Relaxed surfaces of Dy2Cu12Ga5 (R-3m)

Miller indices refer to the conventional cell with roughly a = 8.7 Å, c = 12.6 Å. A slab's termination, or an adsorbate's site, needn't be the most stable one. Unless it was free, the lattice is the bulk crystal's, which may come from another functional.

A (0001) slab (36 Cu, 6 Dy and 15 Ga atoms), relaxed in r2SCAN with the first 19 atoms held:
57
Lattice="8.6116 0 0 -4.3058 7.4578 0 0 0 26.8326" pbc="T T F"
Dy 0 4.972 11.856
Cu 2.604 0 12.012
Cu 6.008 0 12.012
Cu -1.302 2.255 12.012
Cu 1.302 2.255 12.012
Cu -3.004 5.203 12.012
Cu 3.004 5.203 12.012
Dy 4.306 2.486 12.169
Ga 0 0 13.233
Cu 4.306 0.041 13.942
Cu 2.188 3.709 13.942
Cu 6.423 3.709 13.942
Ga 0 2.486 14.105
Ga -2.153 6.215 14.105
Ga 2.153 6.215 14.105
Cu 2.188 1.263 14.268
Cu 6.423 1.263 14.268
Cu 4.306 4.931 14.268
Ga 0 4.972 14.977
Ga 4.306 2.486 7.434
Dy 0 0 7.859
Cu 3.073 0.309 7.906
Cu 5.538 0.309 7.906
Cu 1.804 2.507 7.906
Cu 6.807 2.507 7.906
Cu 3.037 4.642 7.906
Cu 5.575 4.642 7.906
Dy 0 4.972 8.153
Cu 0 2.49 9.691
Cu -2.149 6.213 9.691
Cu 2.149 6.213 9.691
Ga 2.229 1.287 9.968
Ga 6.383 1.287 9.968
Ga 4.306 4.884 9.968
Cu -2.076 3.773 10.129
Cu 2.076 3.773 10.129
Cu 0 7.369 10.129
Ga 0 0 10.777
Dy 4.306 2.486 15.846
Cu -1.323 2.739 16.175
Cu 1.323 2.739 16.175
Cu -2.595 4.943 16.175
Cu 2.595 4.943 16.175
Cu -1.272 7.234 16.175
Cu 1.272 7.234 16.175
Dy 0 0 16.356
Ga 0 4.972 17.664
Cu 2.202 1.271 18.015
Cu 6.409 1.271 18.015
Cu 4.306 4.915 18.015
Cu 0 2.458 18.252
Cu -2.177 6.229 18.252
Cu 2.177 6.229 18.252
Ga 4.306 0.055 18.4
Ga 2.201 3.701 18.4
Ga 6.411 3.701 18.4
Ga 4.306 2.486 19.095

A (0001) slab (36 Cu, 6 Dy and 15 Ga atoms), relaxed in r2SCAN with the first 28 atoms held:
57
Lattice="8.6116 0 0 -4.3058 7.4578 0 0 0 26.8326" pbc="T T F"
Ga 4.306 2.486 6.184
Dy 0 0 6.609
Cu 3.073 0.309 6.656
Cu 5.538 0.309 6.656
Cu 1.804 2.507 6.656
Cu 6.807 2.507 6.656
Cu 3.037 4.642 6.656
Cu 5.575 4.642 6.656
Dy 0 4.972 6.903
Cu 0 2.49 8.441
Cu -2.149 6.213 8.441
Cu 2.149 6.213 8.441
Ga 2.229 1.287 8.718
Ga 6.383 1.287 8.718
Ga 4.306 4.884 8.718
Cu -2.076 3.773 8.879
Cu 2.076 3.773 8.879
Cu 0 7.369 8.879
Ga 0 0 9.527
Dy 0 4.972 10.606
Cu 2.604 0 10.762
Cu 6.008 0 10.762
Cu -1.302 2.255 10.762
Cu 1.302 2.255 10.762
Cu -3.004 5.203 10.762
Cu 3.004 5.203 10.762
Dy 4.306 2.486 10.919
Ga 0 0 11.983
Cu 4.306 0.05 12.681
Cu 2.196 3.704 12.681
Cu 6.415 3.704 12.681
Ga 0 2.554 12.854
Ga -2.094 6.181 12.854
Ga 2.094 6.181 12.854
Cu 2.153 1.243 12.975
Cu 6.459 1.243 12.975
Cu 4.306 4.972 12.975
Ga 0 4.972 14.241
Dy 4.306 2.486 14.585
Cu -1.331 2.729 14.917
Cu 1.331 2.729 14.917
Cu -2.608 4.941 14.917
Cu 2.608 4.941 14.917
Cu -1.277 7.247 14.917
Cu 1.277 7.247 14.917
Dy 0 0 15.086
Cu 2.214 1.278 16.749
Cu 6.398 1.278 16.749
Cu 4.306 4.902 16.749
Cu 0 2.473 16.992
Cu -2.164 6.221 16.992
Cu 2.164 6.221 16.992
Ga 4.306 0.049 17.124
Ga 2.195 3.704 17.124
Ga 6.416 3.704 17.124
Ga 0 4.972 17.55
Ga 4.306 2.486 17.894

A (0001) slab (36 Cu, 6 Dy and 15 Ga atoms), relaxed in r2SCAN with the first 29 atoms held:
57
Lattice="8.6116 0 0 -4.3058 7.4578 0 0 0 26.8326" pbc="T T F"
Ga 4.306 2.486 6.487
Ga 4.306 0.055 7.182
Ga 2.201 3.701 7.182
Ga 6.411 3.701 7.182
Cu 0 2.458 7.33
Cu -2.177 6.229 7.33
Cu 2.177 6.229 7.33
Cu 2.202 1.271 7.567
Cu 6.409 1.271 7.567
Cu 4.306 4.915 7.567
Ga 0 4.972 7.918
Dy 0 0 9.226
Cu -1.323 2.739 9.407
Cu 1.323 2.739 9.407
Cu -2.595 4.943 9.407
Cu 2.595 4.943 9.407
Cu -1.272 7.234 9.407
Cu 1.272 7.234 9.407
Dy 4.306 2.486 9.736
Ga 0 4.972 10.606
Cu 2.188 1.263 11.314
Cu 6.423 1.263 11.314
Cu 4.306 4.931 11.314
Ga 0 2.486 11.478
Ga -2.153 6.215 11.478
Ga 2.153 6.215 11.478
Cu 4.306 0.041 11.641
Cu 2.188 3.709 11.641
Cu 6.423 3.709 11.641
Ga 0 0 12.368
Dy 4.306 2.486 13.492
Cu -1.294 2.253 13.572
Cu 1.294 2.253 13.572
Cu -3.002 5.211 13.572
Cu 3.002 5.211 13.572
Cu -1.708 7.452 13.572
Cu 1.708 7.452 13.572
Dy 0 4.972 13.682
Ga 0 0 14.819
Cu -2.072 3.776 15.45
Cu 2.072 3.776 15.45
Cu 0 7.364 15.45
Ga 2.224 1.284 15.619
Ga 6.387 1.284 15.619
Ga 4.306 4.889 15.619
Cu 0 2.489 15.896
Cu -2.15 6.213 15.896
Cu 2.15 6.213 15.896
Dy 0 4.972 17.42
Dy 0 0 17.729
Cu 3.075 0.309 17.678
Cu 5.537 0.309 17.678
Cu 1.805 2.508 17.678
Cu 6.806 2.508 17.678
Cu 3.036 4.64 17.678
Cu 5.576 4.64 17.678
Ga 4.306 2.486 18.148

A (0001) slab with H added as an adsorbate (36 Cu, 6 Dy, 15 Ga and 1 H atoms), relaxed in r2SCAN with the first 29 atoms held:
58
Lattice="8.6116 0 0 -4.3058 7.4578 0 0 0 26.8326" pbc="T T F"
Ga 4.306 2.486 6.487
Ga 4.306 0.055 7.182
Ga 2.201 3.701 7.182
Ga 6.411 3.701 7.182
Cu 0 2.458 7.33
Cu -2.177 6.229 7.33
Cu 2.177 6.229 7.33
Cu 2.202 1.271 7.567
Cu 6.409 1.271 7.567
Cu 4.306 4.915 7.567
Ga 0 4.972 7.918
Dy 0 0 9.226
Cu -1.323 2.739 9.407
Cu 1.323 2.739 9.407
Cu -2.595 4.943 9.407
Cu 2.595 4.943 9.407
Cu -1.272 7.234 9.407
Cu 1.272 7.234 9.407
Dy 4.306 2.486 9.736
Ga 0 4.972 10.606
Cu 2.188 1.263 11.314
Cu 6.423 1.263 11.314
Cu 4.306 4.931 11.314
Ga 0 2.486 11.478
Ga -2.153 6.215 11.478
Ga 2.153 6.215 11.478
Cu 4.306 0.041 11.641
Cu 2.188 3.709 11.641
Cu 6.423 3.709 11.641
Ga 0 0.001 12.368
Dy 4.306 2.494 13.479
Cu 2.571 0.006 13.555
Cu 6.04 0.006 13.555
Cu -1.287 2.255 13.584
Cu 1.287 2.255 13.584
Cu -3 5.213 13.563
Cu 3 5.213 13.563
Dy 0 4.985 13.665
Ga 4.306 7.444 14.83
Cu -2.063 3.768 15.425
Cu 2.063 3.768 15.425
Cu 0 7.368 15.372
Ga 2.25 1.263 15.645
Ga 6.362 1.263 15.645
Ga 4.306 4.847 15.601
Cu -2.142 6.209 15.846
Cu 2.142 6.209 15.846
Cu 0 2.464 15.901
Dy 0 4.955 17.405
Cu 3.02 4.691 17.645
Cu 5.591 4.691 17.645
Dy 0 0.035 17.708
Cu 3.079 0.246 17.711
Cu 5.532 0.246 17.711
Cu 1.845 2.509 17.656
Cu 6.766 2.509 17.656
Ga 4.306 2.553 18.043
H 0 6.923 18.588

A (0001) slab with H added as an adsorbate (36 Cu, 6 Dy, 15 Ga and 1 H atoms), relaxed in r2SCAN with the first 29 atoms held:
58
Lattice="8.6116 0 0 -4.3058 7.4578 0 0 0 26.8326" pbc="T T F"
Ga 4.306 2.486 6.487
Ga 4.306 0.055 7.182
Ga 2.201 3.701 7.182
Ga 6.411 3.701 7.182
Cu 0 2.458 7.33
Cu -2.177 6.229 7.33
Cu 2.177 6.229 7.33
Cu 2.202 1.271 7.567
Cu 6.409 1.271 7.567
Cu 4.306 4.915 7.567
Ga 0 4.972 7.918
Dy 0 0 9.226
Cu -1.323 2.739 9.407
Cu 1.323 2.739 9.407
Cu -2.595 4.943 9.407
Cu 2.595 4.943 9.407
Cu -1.272 7.234 9.407
Cu 1.272 7.234 9.407
Dy 4.306 2.486 9.736
Ga 0 4.972 10.606
Cu 2.188 1.263 11.314
Cu 6.423 1.263 11.314
Cu 4.306 4.931 11.314
Ga 0 2.486 11.478
Ga -2.153 6.215 11.478
Ga 2.153 6.215 11.478
Cu 4.306 0.041 11.641
Cu 2.188 3.709 11.641
Cu 6.423 3.709 11.641
Ga 0.003 0.001 12.354
Dy 4.322 2.495 13.474
Cu 2.618 0.002 13.562
Cu -1.274 2.221 13.565
Cu 1.311 2.266 13.562
Cu -3.019 5.244 13.565
Cu 2.972 5.191 13.575
Cu 1.676 7.436 13.575
Dy -0.014 4.964 13.68
Ga 8.611 0 14.81
Cu -2.081 3.77 15.41
Cu 2.053 3.747 15.479
Cu -0.035 7.362 15.479
Ga 2.241 1.294 15.613
Ga 6.382 1.275 15.604
Ga 4.295 4.889 15.604
Cu -0.003 2.468 15.871
Cu -2.17 6.221 15.871
Cu 2.12 6.196 15.88
Dy -0.014 4.964 17.404
Cu 5.446 0.324 17.636
Cu 6.81 2.51 17.64
Cu 3.003 4.554 17.636
Cu 5.579 4.642 17.64
Dy 4.225 7.411 17.708
Cu 2.96 0.268 17.772
Cu 1.712 2.43 17.772
Ga 4.315 2.491 18.046
H 1.682 0.971 18.69

A (0001) slab with H added as an adsorbate (36 Cu, 6 Dy, 15 Ga and 1 H atoms), relaxed in r2SCAN with the first 28 atoms held:
58
Lattice="8.6116 0 0 -4.3058 7.4578 0 0 0 26.8326" pbc="T T F"
Ga 4.306 2.486 6.184
Dy 0 0 6.609
Cu 3.073 0.309 6.656
Cu 5.538 0.309 6.656
Cu 1.804 2.507 6.656
Cu 6.807 2.507 6.656
Cu 3.037 4.642 6.656
Cu 5.575 4.642 6.656
Dy 0 4.972 6.903
Cu 0 2.49 8.441
Cu -2.149 6.213 8.441
Cu 2.149 6.213 8.441
Ga 2.229 1.287 8.718
Ga 6.383 1.287 8.718
Ga 4.306 4.884 8.718
Cu -2.076 3.773 8.879
Cu 2.076 3.773 8.879
Cu 0 7.369 8.879
Ga 0 0 9.527
Dy 0 4.972 10.606
Cu 2.604 0 10.762
Cu 6.008 0 10.762
Cu -1.302 2.255 10.762
Cu 1.302 2.255 10.762
Cu -3.004 5.203 10.762
Cu 3.004 5.203 10.762
Dy 4.306 2.486 10.919
Ga 0 0 11.983
Cu 4.306 0.048 12.671
Cu 2.195 3.705 12.671
Cu 6.417 3.705 12.671
Ga 0 2.531 12.837
Ga -2.114 6.192 12.837
Ga 2.114 6.192 12.837
Cu 2.181 1.259 12.968
Cu 6.43 1.259 12.968
Cu 4.306 4.939 12.968
Ga 0 4.972 14.115
Dy 4.306 2.486 14.819
Cu -1.319 2.737 14.881
Cu 1.319 2.737 14.881
Cu -2.595 4.947 14.881
Cu 2.595 4.947 14.881
Cu -1.276 7.231 14.881
Cu 1.276 7.231 14.881
Dy 0 0 15.054
Cu 2.201 1.271 16.724
Cu 6.411 1.271 16.724
Cu 4.306 4.917 16.724
Cu 0 2.494 16.959
Cu -2.146 6.211 16.959
Cu 2.146 6.211 16.959
Ga 4.306 0.048 17.055
Ga 2.194 3.705 17.055
Ga 6.417 3.705 17.055
Ga 0 4.972 17.57
Ga 4.306 2.486 18.029
H 4.306 2.486 19.576
